Relaxed structures from a DFT study of Cr on Al's site in GaAl7N8 (Cm)

They can include metastable forms and reference structures, such as a clean host or a free molecule. Learned potentials proposed many of the starting structures, and made any amorphous part.

A periodic cell (Al27CrGa4N32, charge -2, net moment 5 μB), relaxed in HSE06:
64
Lattice="-5.0094 -6.2314 -5.3961 5.0094 -6.2314 5.3961 -5.0098 -6.2314 5.3975" pbc="T T T"
Al -5 -7.768 -2.686
N -4.387 -9.371 -1.862
Al -2.495 -9.338 -1.815
Al -2.5 -6.231 -1.798
Al -2.467 -3.118 -1.795
N -4.314 -6.415 -1.685
Ga 0.001 -12.443 0.016
N -6.943 -9.328 -0.009
Ga -5.005 -9.327 -0.024
N -1.914 -9.342 -0.016
Al -4.995 -6.238 -0.008
N -1.934 -6.226 0.023
Ga 0 -6.239 0.015
N -1.886 -3.119 0.029
Al 0.004 -3.106 0.018
Al -7.485 -10.908 0.905
N -4.429 -10.934 0.869
Al -2.527 -10.899 0.897
N -4.387 -7.772 0.948
Al -2.501 -7.794 0.908
N 0.623 -7.824 0.92
Al -2.501 -4.669 0.911
N 0.628 -4.641 0.917
N 0.624 -1.588 0.922
N -6.893 -14.024 2.691
Al -5.01 -14.021 2.695
N -1.905 -14.028 2.705
N -6.851 -10.91 2.705
Al -4.929 -10.903 2.696
N -2.215 -10.893 2.694
Cr -0.107 -10.932 2.7
Al -5.011 -7.788 2.706
N -1.902 -7.785 2.705
Al 0.009 -7.813 2.708
N -1.904 -4.669 2.71
Al -0.002 -4.675 2.69
N -4.389 -6.241 3.54
N -4.419 -15.564 3.578
Al -2.52 -15.575 3.599
N -4.417 -12.493 3.586
Al -2.506 -12.457 3.592
N -4.447 -9.317 3.629
Al -2.535 -9.342 3.593
Al -2.498 -6.232 3.603
N 0.59 -6.211 3.574
Al 2.489 -6.239 3.579
N 0.724 -9.185 3.658
Al -5.003 -15.594 5.402
N -1.908 -12.466 5.401
Ga 0.006 -9.352 5.376
N -1.96 -9.343 5.4
N -1.885 -6.248 5.389
Al 0.008 -6.244 5.376
N 3.042 -6.234 5.379
N -4.293 -17.1 6.119
Al -2.494 -14.018 6.304
Al -2.487 -10.909 6.296
N 0.619 -10.939 6.33
Al -2.493 -7.781 6.304
Al 2.505 -7.79 6.303
N 0.62 -7.741 6.334
N -1.884 -14.008 8.088
N -1.895 -10.908 8.097
Al 0.009 -10.904 8.106

A periodic cell (Al27CrGa4N32, charge -3, net moment 4 μB), relaxed in HSE06:
64
Lattice="-5.0094 -6.2314 -5.3961 5.0094 -6.2314 5.3961 -5.0098 -6.2314 5.3975" pbc="T T T"
Al -5.02 -7.689 -2.74
N -4.39 -9.339 -1.88
Al -2.505 -9.338 -1.819
Al -2.507 -6.227 -1.796
Al -2.493 -3.13 -1.811
N -4.328 -6.364 -1.672
N -6.867 -9.3 -0.034
Ga -4.948 -9.313 -0.031
N -1.909 -9.347 -0.015
Al -4.987 -6.244 0.014
N -1.938 -6.233 0.028
Ga -0.006 -6.23 0.005
N -1.901 -3.139 0.021
Al 0 -3.109 0.01
Ga -0.107 -12.375 0.327
Al -2.455 -10.957 0.924
Al -7.359 -10.888 0.889
N -4.405 -10.927 0.881
Al -2.5 -7.801 0.92
N 0.621 -7.798 0.911
Al -2.517 -4.681 0.92
N 0.615 -4.645 0.91
N 0.676 -1.656 0.91
N -4.38 -7.761 0.977
Cr -0.132 -10.98 2.443
N -6.892 -14.018 2.698
Al -5.013 -14.022 2.694
N -1.933 -14.045 2.696
N -6.826 -10.914 2.719
Al -4.906 -10.902 2.701
N -1.917 -7.781 2.719
Al -0.007 -7.824 2.697
N -1.92 -4.673 2.714
Al -0.017 -4.655 2.686
N -2.217 -10.881 2.764
Al -5.016 -7.756 2.75
Al 2.455 -6.253 3.535
N 0.557 -6.215 3.526
N -4.427 -15.558 3.571
Al -2.523 -15.58 3.606
N -4.407 -12.498 3.582
Al -2.5 -12.472 3.598
N -4.455 -9.313 3.625
Al -2.551 -9.326 3.618
N 0.679 -9.248 3.614
N -4.425 -6.23 3.631
Al -2.537 -6.227 3.643
N 2.875 -6.294 5.305
Al -4.984 -15.573 5.398
N -1.9 -12.467 5.409
N -1.938 -9.351 5.402
Ga 0.009 -9.371 5.363
N -1.826 -6.258 5.393
Al 0.074 -6.247 5.361
N -4.108 -16.975 6.083
Al -2.491 -14.034 6.289
Al -2.497 -10.903 6.289
N 0.605 -10.943 6.35
Al -2.474 -7.786 6.299
N 0.593 -7.776 6.33
Al 2.474 -7.808 6.289
N -1.896 -14.027 8.067
N -1.907 -10.908 8.085
Al 0.002 -10.926 8.146

A periodic cell (Al27CrGa4N32, charge +3), relaxed in DD-RSH-CAM:
64
Lattice="-5.0094 -6.2314 -5.3961 5.0094 -6.2314 5.3961 -5.0098 -6.2314 5.3975" pbc="T T T"
Al -5.037 -7.848 -2.744
N -4.462 -6.103 -1.879
Al -7.527 -9.368 -1.798
N -4.388 -9.327 -1.83
Al -2.491 -9.344 -1.813
Al -2.419 -6.216 -1.814
Al -2.395 -3.13 -1.807
N -6.922 -12.454 0.011
N -6.983 -9.36 0.009
Ga -5.016 -9.343 -0.002
N -1.9 -9.338 0.001
Al -0.025 -9.275 -0.02
N -1.967 -6.231 -0.016
N -1.912 -3.117 -0.008
Ga -0.04 -0.088 -0.039
Al -2.508 -10.898 0.813
Al -7.421 -10.91 0.924
N -4.373 -10.935 0.92
Al -2.519 -7.782 0.896
N 0.612 -7.812 0.919
N -4.408 -7.748 0.905
Al -2.497 -4.673 0.91
N 0.603 -4.646 0.923
N 0.616 -1.595 0.915
N 0.558 -10.877 1.078
N -6.91 -14.005 2.705
Al -4.998 -14.018 2.699
N -1.9 -14.035 2.696
N -6.867 -10.907 2.701
Al -4.967 -10.908 2.695
N -1.725 -10.897 2.696
Cr 0.002 -10.9 2.697
Al -5.001 -7.783 2.694
N -1.903 -7.782 2.695
Al -0.032 -7.736 2.653
N -1.896 -4.668 2.698
Al 0.001 -4.668 2.704
N 0.568 -9.479 3.482
N -4.423 -15.583 3.613
N -4.353 -12.458 3.55
Al -2.488 -12.541 3.639
N -4.393 -9.35 3.586
Al -2.519 -9.266 3.632
N 0.587 -6.25 3.598
N -4.387 -6.223 3.575
Al -2.489 -6.209 3.599
Al 2.49 -6.234 3.581
N -1.901 -12.465 5.406
Ga -5.01 -12.445 5.388
Al -5 -9.366 5.395
N -1.958 -9.345 5.399
Al 0.008 -6.237 5.397
N 3.055 -6.236 5.395
Al -0.024 -12.441 5.469
Ga -0.042 -9.366 5.482
Al -2.505 -14.03 6.31
Al -2.523 -10.908 6.312
N 0.615 -10.932 6.33
Al -2.502 -7.776 6.31
N 0.606 -7.772 6.301
Al 2.494 -7.8 6.293
N -1.907 -14.028 8.103
N -1.908 -10.91 8.098
Al -0.011 -10.906 8.117

A periodic cell (Al27CrGa4N32, charge +2, net moment 1 μB), relaxed in DD-RSH-CAM:
64
Lattice="-5.0094 -6.2314 -5.3961 5.0094 -6.2314 5.3961 -5.0098 -6.2314 5.3975" pbc="T T T"
Al -5.028 -7.825 -2.728
N -4.385 -9.33 -1.834
Al -2.487 -9.342 -1.806
N -4.463 -6.153 -1.842
Al -2.451 -6.222 -1.808
Al -2.426 -3.116 -1.804
N -6.919 -12.453 0.01
Al -5.004 -12.46 0.001
N -6.975 -9.348 0.006
Ga -5.012 -9.34 0
N -1.904 -9.338 0.004
Al -0.018 -9.294 -0.011
N -1.966 -6.224 -0.012
N -1.908 -3.113 -0.006
Ga -0.025 -0.049 -0.021
Al -7.454 -10.905 0.913
N -4.378 -10.932 0.924
Al -2.5 -10.899 0.852
Al -2.508 -7.782 0.901
N 0.615 -7.808 0.919
N -4.399 -7.746 0.912
Al -2.494 -4.665 0.912
N 0.609 -4.638 0.923
N 0.618 -1.587 0.917
N 0.594 -10.851 1.019
N -6.912 -14.005 2.704
Al -5 -14.017 2.7
N -1.899 -14.024 2.696
N -6.895 -10.906 2.703
Al -4.989 -10.902 2.697
N -1.784 -10.896 2.699
Cr 0.016 -10.901 2.701
Al -4.999 -7.781 2.697
N -1.903 -7.784 2.698
Al -0.021 -7.75 2.668
N -1.895 -4.665 2.702
Al 0.003 -4.667 2.704
N 0.605 -9.416 3.494
N -4.418 -15.577 3.61
Al -2.512 -15.586 3.596
N -4.364 -12.453 3.55
Al -2.486 -12.508 3.622
N -4.397 -9.347 3.59
Al -2.51 -9.298 3.619
N -4.384 -6.219 3.574
Al -2.484 -6.215 3.599
N 0.594 -6.241 3.599
Al 2.497 -6.229 3.585
N -1.903 -12.456 5.401
Ga -5.01 -12.446 5.391
Al -0.017 -12.446 5.449
Al -5.002 -9.355 5.396
N -1.954 -9.344 5.399
N 3.057 -6.231 5.395
Ga -0.025 -9.355 5.45
Al -2.501 -14.017 6.307
Al -2.512 -10.905 6.313
N 0.618 -10.93 6.323
Al -2.498 -7.777 6.305
N 0.612 -7.763 6.303
Al 2.503 -7.796 6.295
N -1.9 -14.019 8.101
N -1.902 -10.904 8.101
Al -0.004 -10.899 8.109

A periodic cell (Al27CrGa4N32, charge +1, net moment 2 μB), relaxed in DD-RSH-CAM:
64
Lattice="-5.0094 -6.2314 -5.3961 5.0094 -6.2314 5.3961 -5.0098 -6.2314 5.3975" pbc="T T T"
Al -5.018 -7.815 -2.712
N -4.385 -9.343 -1.836
Al -2.487 -9.346 -1.806
N -4.422 -6.213 -1.813
Al -2.479 -6.235 -1.803
Al -2.454 -3.115 -1.802
N -6.915 -12.46 0.006
Al -5.003 -12.463 0.003
N -6.969 -9.349 0.001
Ga -5.012 -9.346 -0.002
N -1.904 -9.345 0.001
Al -0.006 -9.322 -0.007
N -1.957 -6.23 -0.005
N -1.904 -3.115 -0.001
Ga -0.017 -0.027 -0.015
Al -7.482 -10.906 0.904
N -4.389 -10.935 0.922
Al -2.503 -10.902 0.879
N 0.603 -10.875 0.945
N -4.398 -7.757 0.917
Al -2.505 -7.788 0.902
N 0.612 -7.816 0.918
Al -2.5 -4.671 0.907
N 0.611 -4.643 0.921
N 0.612 -1.59 0.918
N -6.906 -14.015 2.701
Al -5.001 -14.019 2.7
N -1.9 -14.029 2.699
N -6.908 -10.91 2.701
Al -4.999 -10.908 2.699
N -1.856 -10.899 2.7
Cr 0.027 -10.9 2.702
Al -5.002 -7.785 2.699
N -1.901 -7.789 2.699
Al -0.01 -7.769 2.682
N -1.897 -4.669 2.7
Al 0.003 -4.671 2.7
N 0.617 -9.364 3.547
N -4.419 -15.581 3.601
Al -2.514 -15.585 3.593
N -4.374 -12.46 3.554
Al -2.485 -12.485 3.607
N -4.411 -9.349 3.591
Al -2.514 -9.323 3.604
N -4.385 -6.228 3.564
Al -2.487 -6.224 3.597
N 0.591 -6.237 3.597
Al 2.495 -6.231 3.587
Ga -5.01 -12.456 5.392
N -1.903 -12.464 5.402
Al -0.005 -12.459 5.425
Al -5.001 -9.353 5.398
Ga -0.017 -9.351 5.424
N -1.959 -9.347 5.398
N 3.051 -6.234 5.392
Al -2.503 -14.021 6.305
Al -2.508 -10.909 6.307
N 0.613 -10.935 6.321
Al -2.503 -7.784 6.303
N 0.611 -7.762 6.312
Al 2.504 -7.795 6.299
N -1.899 -14.019 8.1
N -1.9 -10.908 8.098
Al 0 -10.907 8.102

A periodic cell (Al27CrGa4N32, net moment 3 μB), relaxed in DD-RSH-CAM:
64
Lattice="-5.0094 -6.2314 -5.3961 5.0094 -6.2314 5.3961 -5.0098 -6.2314 5.3975" pbc="T T T"
Al -5.009 -7.824 -2.686
N -4.382 -9.371 -1.84
Al -2.488 -9.351 -1.807
Al -2.503 -6.261 -1.785
Al -2.478 -3.099 -1.796
N -4.396 -6.346 -1.724
N -6.957 -9.338 -0.006
Ga -5.005 -9.345 -0.004
N -1.91 -9.341 -0.003
Al -5.008 -6.256 0.033
N -1.947 -6.231 0.009
N -1.901 -3.113 0.006
Al 0.008 -3.112 0.008
N 0.627 -10.838 0.841
Al -7.503 -10.899 0.884
N -4.404 -10.936 0.922
Al -2.505 -10.898 0.902
N -4.394 -7.774 0.946
Al -2.505 -7.791 0.909
N 0.613 -7.811 0.914
Al -2.504 -4.671 0.904
N 0.615 -4.638 0.921
N 0.611 -1.58 0.925
N -6.901 -14.023 2.697
Al -5.002 -14.014 2.691
N -1.901 -14.028 2.7
N -6.941 -10.915 2.704
Al -5.014 -10.909 2.702
N -1.916 -10.904 2.701
Cr 0.061 -10.925 2.706
Al -5.004 -7.79 2.711
N -1.9 -7.791 2.702
Al -0.001 -7.773 2.69
N -1.901 -4.669 2.699
Al 0.001 -4.676 2.697
N -4.417 -15.568 3.578
Al -2.515 -15.578 3.59
N -4.388 -12.462 3.557
Al -2.487 -12.467 3.599
N -4.424 -9.35 3.603
Al -2.514 -9.345 3.593
N 0.64 -9.281 3.567
N -4.384 -6.23 3.554
Al -2.489 -6.23 3.593
N 0.592 -6.223 3.591
Al 2.495 -6.227 3.588
Al -5.012 -15.554 5.376
Ga -5.007 -12.454 5.394
N -1.907 -12.464 5.406
N -1.958 -9.344 5.395
Ga -0.004 -9.34 5.396
N -1.901 -6.23 5.395
Al 0.008 -6.229 5.393
N 3.05 -6.228 5.392
Al -2.504 -14.019 6.304
Al -2.501 -10.905 6.302
N 0.611 -10.937 6.312
Al -2.503 -7.782 6.302
N 0.615 -7.752 6.313
Al 2.508 -7.787 6.301
N -1.893 -14.012 8.098
N -1.894 -10.909 8.095
Al 0.006 -10.904 8.094
Ga -0.007 -12.458 10.78

A periodic cell (Al27CrGa4N32, charge -1, net moment 4 μB), relaxed in DD-RSH-CAM:
64
Lattice="-5.0094 -6.2314 -5.3961 5.0094 -6.2314 5.3961 -5.0098 -6.2314 5.3975" pbc="T T T"
Al -5.001 -7.8 -2.684
N -4.382 -9.37 -1.851
Al -2.491 -9.35 -1.809
Al -2.513 -6.259 -1.782
Al -2.481 -3.089 -1.784
N -4.366 -6.394 -1.693
N -6.946 -9.331 -0.012
Ga -5.002 -9.339 -0.016
N -1.91 -9.346 -0.005
Al -4.997 -6.253 0.02
N -1.941 -6.231 0.02
Ga 0.001 -6.23 0.009
N -1.886 -3.116 0.024
Al 0.011 -3.113 0.013
N 0.67 -10.86 0.73
Al -7.506 -10.903 0.871
N -4.424 -10.933 0.909
Al -2.524 -10.906 0.904
N -4.388 -7.78 0.947
Al -2.5 -7.796 0.912
N 0.616 -7.819 0.92
Al -2.504 -4.671 0.907
N 0.622 -4.641 0.923
N 0.615 -1.584 0.922
N -6.9 -14.026 2.695
Al -5.01 -14.009 2.696
N -1.9 -14.027 2.703
N -6.939 -10.911 2.702
Al -5.009 -10.911 2.701
N -2.046 -10.91 2.696
Cr 0.003 -10.934 2.697
Al -5.003 -7.792 2.703
N -1.895 -7.797 2.705
Al 0.014 -7.781 2.711
N -1.902 -4.669 2.703
Al 0 -4.669 2.696
N -4.381 -6.245 3.535
N -4.419 -15.56 3.566
Al -2.518 -15.575 3.591
N -4.409 -12.469 3.573
Al -2.506 -12.463 3.595
Al -2.527 -9.355 3.593
N -4.441 -9.344 3.609
Al -2.49 -6.237 3.593
N 0.591 -6.202 3.584
Al 2.493 -6.231 3.585
N 0.697 -9.183 3.651
Al -5.001 -15.573 5.373
N -1.907 -12.465 5.405
N -1.957 -9.345 5.398
Ga 0.008 -9.331 5.397
N -1.888 -6.243 5.389
Al 0.012 -6.233 5.387
N 3.048 -6.233 5.384
Al -2.5 -14.02 6.303
Al -2.492 -10.907 6.301
N 0.614 -10.936 6.32
Al -2.501 -7.784 6.301
Al 2.507 -7.786 6.304
N 0.618 -7.735 6.337
N -1.882 -14.006 8.09
N -1.889 -10.909 8.097
Al 0.013 -10.908 8.097
Ga 0.001 -12.455 10.775

A periodic cell (Al27CrGa4N32, charge -2, net moment 5 μB), relaxed in DD-RSH-CAM:
64
Lattice="-5.0094 -6.2314 -5.3961 5.0094 -6.2314 5.3961 -5.0098 -6.2314 5.3975" pbc="T T T"
Al -4.995 -7.774 -2.684
N -4.385 -9.372 -1.864
Al -2.495 -9.34 -1.814
Al -2.501 -6.238 -1.794
Al -2.47 -3.11 -1.794
N -4.309 -6.439 -1.671
Ga 0.003 -12.443 0.01
N -6.94 -9.326 -0.011
Ga -5.002 -9.331 -0.026
N -1.912 -9.342 -0.013
Al -4.988 -6.243 -0.002
N -1.934 -6.226 0.028
Ga 0 -6.236 0.011
N -1.883 -3.119 0.033
Al 0.007 -3.109 0.017
Al -7.492 -10.906 0.898
N -4.434 -10.935 0.873
Al -2.534 -10.902 0.899
Al -2.504 -7.793 0.91
N 0.619 -7.821 0.92
Al -2.505 -4.671 0.912
N 0.624 -4.642 0.922
N 0.62 -1.589 0.921
N -4.39 -7.777 0.952
N -6.891 -14.028 2.687
Al -5.009 -14.015 2.695
N -1.902 -14.028 2.704
N -6.862 -10.909 2.704
Al -4.936 -10.908 2.698
N -2.23 -10.893 2.696
Cr -0.081 -10.933 2.702
Al -5.009 -7.785 2.707
N -1.9 -7.788 2.706
Al 0.014 -7.808 2.71
N -1.903 -4.668 2.709
Al 0 -4.671 2.694
N -4.386 -6.243 3.54
N -4.421 -15.562 3.569
Al -2.522 -15.572 3.599
N -4.415 -12.493 3.585
Al -2.509 -12.457 3.592
N -4.453 -9.317 3.626
Al -2.541 -9.345 3.594
Al -2.497 -6.234 3.6
N 0.589 -6.207 3.572
Al 2.489 -6.237 3.582
N 0.73 -9.163 3.665
Al -4.996 -15.59 5.395
N -1.906 -12.465 5.405
N -1.957 -9.343 5.399
Ga 0.011 -9.347 5.376
N -1.882 -6.251 5.389
Al 0.011 -6.241 5.378
N 3.043 -6.234 5.38
N -4.292 -17.098 6.096
Al -2.499 -14.021 6.302
Al -2.491 -10.905 6.295
N 0.615 -10.937 6.33
Al -2.498 -7.785 6.302
Al 2.503 -7.787 6.304
N 0.617 -7.739 6.337
N -1.881 -14.003 8.084
N -1.893 -10.909 8.095
Al 0.011 -10.909 8.105

A periodic cell (Al27CrGa4N32, charge -3, net moment 4 μB), relaxed in DD-RSH-CAM:
64
Lattice="-5.0094 -6.2314 -5.3961 5.0094 -6.2314 5.3961 -5.0098 -6.2314 5.3975" pbc="T T T"
Al -5.018 -7.689 -2.74
N -4.388 -9.342 -1.881
Al -2.504 -9.341 -1.818
Al -2.506 -6.233 -1.79
Al -2.493 -3.125 -1.809
N -4.322 -6.381 -1.66
N -1.903 -9.352 -0.012
N -6.864 -9.297 -0.036
Ga -4.944 -9.316 -0.031
Al -4.983 -6.251 0.018
N -1.937 -6.235 0.033
Ga -0.004 -6.231 0.006
N -1.903 -3.14 0.023
Al 0 -3.108 0.012
Ga -0.108 -12.373 0.318
Al -2.455 -10.967 0.93
Al -7.36 -10.885 0.884
N -4.406 -10.931 0.886
Al -2.499 -7.803 0.923
N 0.621 -7.801 0.913
Al -2.517 -4.683 0.92
N 0.616 -4.644 0.911
N 0.678 -1.659 0.911
N -4.377 -7.765 0.982
Cr -0.12 -10.964 2.443
N -6.89 -14.022 2.7
Al -5.012 -14.021 2.691
N -1.935 -14.043 2.698
N -6.834 -10.915 2.719
Al -4.912 -10.902 2.703
N -1.916 -7.784 2.72
Al -0.007 -7.815 2.698
N -1.919 -4.672 2.713
Al -0.016 -4.653 2.685
N -2.227 -10.877 2.773
Al -5.018 -7.755 2.75
Al 2.449 -6.253 3.533
N 0.553 -6.212 3.524
N -4.425 -15.558 3.563
Al -2.521 -15.579 3.605
N -4.411 -12.498 3.581
Al -2.506 -12.469 3.6
N -4.462 -9.311 3.627
Al -2.56 -9.325 3.622
N 0.68 -9.238 3.611
N -4.423 -6.229 3.624
Al -2.535 -6.226 3.641
N 2.862 -6.299 5.298
Al -4.974 -15.57 5.385
N -1.9 -12.468 5.411
N -1.939 -9.35 5.401
Ga 0.011 -9.368 5.363
N -1.827 -6.258 5.393
Al 0.074 -6.246 5.362
N -4.103 -16.966 6.074
Al -2.49 -14.036 6.289
Al -2.497 -10.901 6.289
N 0.606 -10.945 6.346
Al -2.475 -7.788 6.3
N 0.592 -7.775 6.33
Al 2.472 -7.806 6.29
N -1.897 -14.025 8.065
N -1.906 -10.911 8.084
Al 0.003 -10.927 8.14
